Relaxed point defects in ZrW2O8 (P213)

Each is one defect in a periodic cell, named by the atoms that it adds and removes. Nearby atoms may have rearranged, and its site needn't be the most stable one. Unless it was free, the lattice is the bulk crystal's, which may come from another functional.

One interstitial H atom (HO64W16Zr8, charge +1), loosely relaxed in r2SCAN:
89
Lattice="9.2095 9.2095 0 9.2095 0 -9.2095 0 9.2095 -9.2095" pbc="T T T"
O 13.257 13.307 -16.504
O 9.791 8.693 -16.429
O 11.353 11.352 -16.27
O 16.258 16.021 -15.951
W 12.341 12.333 -15.265
H 16.299 15.51 -15.106
W 10.114 8.279 -14.715
O 9.689 6.559 -14.436
O 13.299 11.076 -14.366
O 11.839 8.565 -14.324
O 11.095 13.233 -14.302
O 13.705 13.695 -13.853
Zr 4.564 9.21 -13.751
O 9.12 9.279 -13.698
O 16.412 14.583 -13.578
O 6.499 9.704 -13.299
O 8.687 11.911 -13.236
O 14.24 16.427 -13.21
W 14.728 14.733 -12.913
W 7.741 10.644 -12.344
O 9.7 5.106 -11.897
O 9.786 14.303 -11.912
O 3.988 9.733 -11.829
O 13.217 9.697 -11.806
O 11.622 7.029 -11.669
O 11.676 16.262 -11.654
O 6.716 11.62 -11.369
O 15.921 11.561 -11.303
O 14.583 14.306 -11.181
O 8.659 9.72 -11.077
W 10.696 15.256 -10.665
W 10.646 6.05 -10.649
W 3.705 10.114 -10.102
W 12.937 10.091 -10.093
O 4.096 11.834 -9.798
O 13.323 11.806 -9.803
O 11.931 5.169 -9.705
O 9.719 7.314 -9.741
O 1.986 9.818 -9.705
O 11.225 9.799 -9.701
O 11.97 14.338 -9.747
O 9.747 16.51 -9.744
O 9.32 4.675 -9.275
O 9.328 13.9 -9.286
Zr 4.665 4.578 -9.234
Zr 0.066 9.212 -9.193
Zr 9.231 9.23 -9.169
Zr 4.612 13.759 -9.215
O 4.711 9.109 -9.108
O 13.96 9.071 -9.069
O 6.596 3.96 -8.678
O 5.121 6.486 -8.66
O 7.331 8.639 -8.696
O 16.526 8.597 -8.715
O 6.587 13.23 -8.694
O 8.707 1.939 -8.594
O 14.288 6.503 -8.596
O 8.708 11.181 -8.576
W 8.316 3.661 -8.278
W 8.308 12.904 -8.29
W 15.182 7.84 -7.818
W 6.081 7.728 -7.74
O 4.068 4.118 -7.319
O 9.832 8.7 -7.219
O 11.402 11.37 -7.07
O 7.069 6.73 -6.754
O 8.605 4.058 -6.557
O 8.592 13.324 -6.572
O 5.175 8.685 -6.488
O 14.371 8.731 -6.501
W 3.175 3.152 -6.07
W 10.118 8.297 -5.498
O 4.14 1.888 -5.188
O 9.709 6.579 -5.194
O 1.895 4.02 -5.097
O 11.841 8.602 -5.103
O 4.504 4.493 -4.669
Zr 0.017 4.586 -4.598
Zr 9.184 4.614 -4.608
Zr 4.577 9.162 -4.591
O 9.122 9.323 -4.504
O 7.229 5.206 -4.076
O 6.488 9.728 -4.092
O 5.103 7.218 -3.973
O 8.626 11.944 -3.999
W 5.511 5.501 -3.668
W 7.723 10.625 -3.117
O 5.219 5.114 -1.94
O 8.642 9.656 -1.88

One interstitial H atom (HO64W16Zr8, charge -1), loosely relaxed in r2SCAN:
89
Lattice="9.2095 9.2095 0 9.2095 0 -9.2095 0 9.2095 -9.2095" pbc="T T T"
O 12.29 11.028 -16.742
O 12.991 13.618 -16.699
O 9.837 8.659 -16.466
O 16.166 15.908 -15.955
H 14.374 12.168 -15.553
W 12.669 12.198 -15.511
W 10.094 8.193 -14.751
O 11.126 12.972 -14.678
O 9.636 6.477 -14.521
O 11.82 8.423 -14.359
O 13.026 10.985 -14.116
Zr 9.412 13.673 -13.965
O 13.581 13.771 -13.907
O 9.085 9.194 -13.741
Zr 13.696 9.167 -13.716
Zr 4.549 9.204 -13.63
O 16.359 14.295 -13.38
O 8.807 11.819 -13.314
O 6.467 9.806 -13.192
O 14.339 16.443 -13.138
W 14.669 14.692 -12.916
W 7.821 10.656 -12.329
O 9.593 5.08 -11.974
O 9.951 14.201 -12.027
O 11.254 7.235 -11.885
O 13.247 9.54 -11.668
O 3.963 9.77 -11.662
O 11.658 16.279 -11.653
O 16.025 11.743 -11.428
O 6.962 11.736 -11.306
O 14.38 14.294 -11.189
O 8.703 9.656 -11.094
W 10.507 6.13 -10.8
W 10.652 15.246 -10.718
O 11.934 5.349 -10.025
W 12.874 10.147 -10.026
W 3.637 10.232 -9.952
O 13.216 11.901 -9.892
O 4.076 11.977 -9.896
O 9.599 16.483 -9.877
O 9.581 7.286 -9.738
O 1.89 9.831 -9.728
O 11.878 14.423 -9.663
O 11.157 9.807 -9.64
O 9.218 13.872 -9.419
O 9.33 4.658 -9.346
Zr 13.772 4.727 -9.287
Zr 13.802 13.829 -9.214
Zr 9.191 18.383 -9.216
Zr 9.189 9.209 -9.145
O 4.692 9.196 -9.032
O 13.887 9.307 -8.89
O 6.557 3.99 -8.788
O 14.266 6.661 -8.713
O 6.492 13.271 -8.692
O 8.71 1.955 -8.612
O 5.048 6.527 -8.61
O 7.285 8.668 -8.639
O 16.503 8.704 -8.573
O 8.602 11.174 -8.644
W 8.276 3.675 -8.367
W 8.212 12.904 -8.376
W 6 7.789 -7.694
W 15.215 7.798 -7.665
O 4.055 4.064 -7.315
O 9.836 8.697 -7.201
O 11.395 11.347 -6.973
O 8.529 4.083 -6.65
O 6.984 6.784 -6.705
O 8.604 13.291 -6.67
O 5.116 8.74 -6.433
O 14.355 8.7 -6.335
W 3.177 3.151 -5.999
W 10.132 8.231 -5.493
O 9.865 6.475 -5.295
O 4.097 1.891 -5.063
O 1.906 4.059 -5.069
O 11.812 8.638 -5.018
O 4.626 4.488 -4.723
Zr 9.13 13.747 -4.687
O 9.031 9.112 -4.47
O 7.404 5.162 -4.16
O 6.421 9.814 -4.112
O 8.756 11.8 -4.147
O 5.239 7.205 -4.016
W 5.689 5.49 -3.753
W 7.723 10.646 -3.183
O 5.388 5.144 -2.023
O 8.535 9.663 -1.884

One interstitial H atom (HO64W16Zr8, atomic moments summing to 0.9 μB), loosely relaxed in r2SCAN:
89
Lattice="9.2095 9.2095 0 9.2095 0 -9.2095 0 9.2095 -9.2095" pbc="T T T"
Zr 9.211 9.191 -18.392
O 13.264 13.297 -16.489
O 9.856 8.695 -16.438
O 11.365 11.347 -16.255
O 16.404 16.011 -16.107
W 12.343 12.339 -15.251
H 16.222 15.558 -15.26
W 10.121 8.287 -14.72
O 9.707 6.565 -14.424
O 11.842 8.576 -14.296
O 13.303 11.091 -14.34
O 11.082 13.244 -14.309
Zr 4.592 9.199 -13.79
Zr 13.789 9.177 -13.782
O 13.667 13.711 -13.824
Zr 18.409 13.818 -13.822
O 9.112 9.298 -13.725
O 16.395 14.535 -13.528
O 6.496 9.766 -13.251
O 8.704 11.921 -13.242
O 14.263 16.43 -13.154
W 14.717 14.728 -12.884
W 7.763 10.668 -12.322
O 9.697 5.109 -11.904
O 9.765 14.289 -11.916
O 3.986 9.712 -11.828
O 13.223 9.696 -11.8
O 11.644 7.008 -11.662
O 11.65 16.252 -11.69
O 15.938 11.576 -11.302
O 6.791 11.661 -11.309
O 8.682 9.699 -11.088
O 14.573 14.302 -11.148
W 10.649 6.035 -10.654
W 10.683 15.254 -10.681
W 3.7 10.079 -10.101
W 12.925 10.108 -10.087
O 4.089 11.803 -9.783
O 13.314 11.822 -9.784
O 11.968 14.356 -9.751
O 9.728 16.492 -9.77
O 11.911 5.119 -9.715
O 9.725 7.305 -9.748
O 1.993 9.772 -9.697
O 11.201 9.803 -9.72
O 9.297 4.684 -9.287
O 9.334 13.87 -9.296
Zr 4.65 4.586 -9.213
Zr 9.242 9.223 -9.177
Zr 4.607 13.736 -9.217
O 4.721 9.072 -9.111
O 13.916 9.082 -9.047
O 6.58 3.947 -8.674
O 7.336 8.632 -8.695
O 16.556 8.631 -8.747
O 6.582 13.207 -8.696
O 8.72 1.954 -8.59
O 14.244 6.445 -8.598
O 5.12 6.48 -8.623
O 8.689 11.167 -8.575
W 8.305 3.665 -8.282
W 8.302 12.895 -8.293
W 15.135 7.831 -7.883
W 6.077 7.746 -7.732
O 4.046 4.123 -7.303
O 9.846 8.684 -7.234
O 11.377 11.371 -7.058
O 7.067 6.756 -6.735
O 8.595 4.075 -6.563
O 8.599 13.3 -6.573
O 5.179 8.71 -6.478
O 14.468 8.697 -6.414
W 3.152 3.152 -6.056
W 10.127 8.3 -5.507
O 4.123 1.902 -5.173
O 9.712 6.586 -5.187
O 1.884 4.028 -5.082
O 11.845 8.605 -5.111
O 4.493 4.512 -4.673
Zr 9.176 4.622 -4.615
O 9.12 9.337 -4.536
O 7.221 5.208 -4.076
O 6.496 9.732 -4.088
O 5.109 7.228 -3.961
O 8.64 11.953 -4.01
W 5.504 5.508 -3.665
W 7.739 10.64 -3.123
O 5.209 5.103 -1.944
O 8.692 9.691 -1.914
